Relaxed structures from a DFT study of a free-standing 0.59 nm thick (001) film of NbAs (I41md); 4 atomic layers, unlike faces with the top one Nb-terminated, with 8.3 O atoms/nm² adsorbed in an ordered layer on the top face

They can include metastable forms, forms that only their symmetry keeps from distorting, and reference structures, such as a clean host or a free molecule. Many lattices were held, and may come from another functional.

A film (2 As, 2 Nb and 1 O atoms), relaxed in PBEsol:
5
Lattice="3.4692 0 0 0 3.4692 0 0 0 18.9" pbc="T T F"
As 1.982 0.122 7.426
Nb 0.248 1.856 8.318
As 1.982 1.856 10.357
Nb 0.248 0.121 11.35
O 0.252 0.122 13.079

A film (2 As, 2 Nb and 1 O atoms), relaxed in PBEsol:
5
Lattice="3.4692 0 0 0 3.4692 0 0 0 18.9" pbc="T T F"
As 1.751 0.059 7.341
Nb 0.017 1.793 8.329
As 1.752 1.801 10.275
Nb 0.021 0.066 11.526
O 1.75 0.068 12.529

A film (2 As, 2 Nb and 1 O atoms), relaxed in PBEsol:
5
Lattice="3.4692 0 0 0 3.4692 0 0 0 18.9" pbc="T T F"
As 1.754 0.005 7.386
Nb 0.019 1.739 8.391
As 1.754 1.739 10.285
Nb 0.019 0.005 11.49
O 0.019 1.739 12.485

A film (2 As, 2 Nb and 1 O atoms), relaxed in r2SCAN:
5
Lattice="3.4692 0 0 0 3.4692 0 0 0 18.9" pbc="T T F"
As 1.754 0.005 7.33
Nb 0.019 1.739 8.374
As 1.754 1.739 10.286
Nb 0.019 0.005 11.521
O 0.019 1.739 12.527
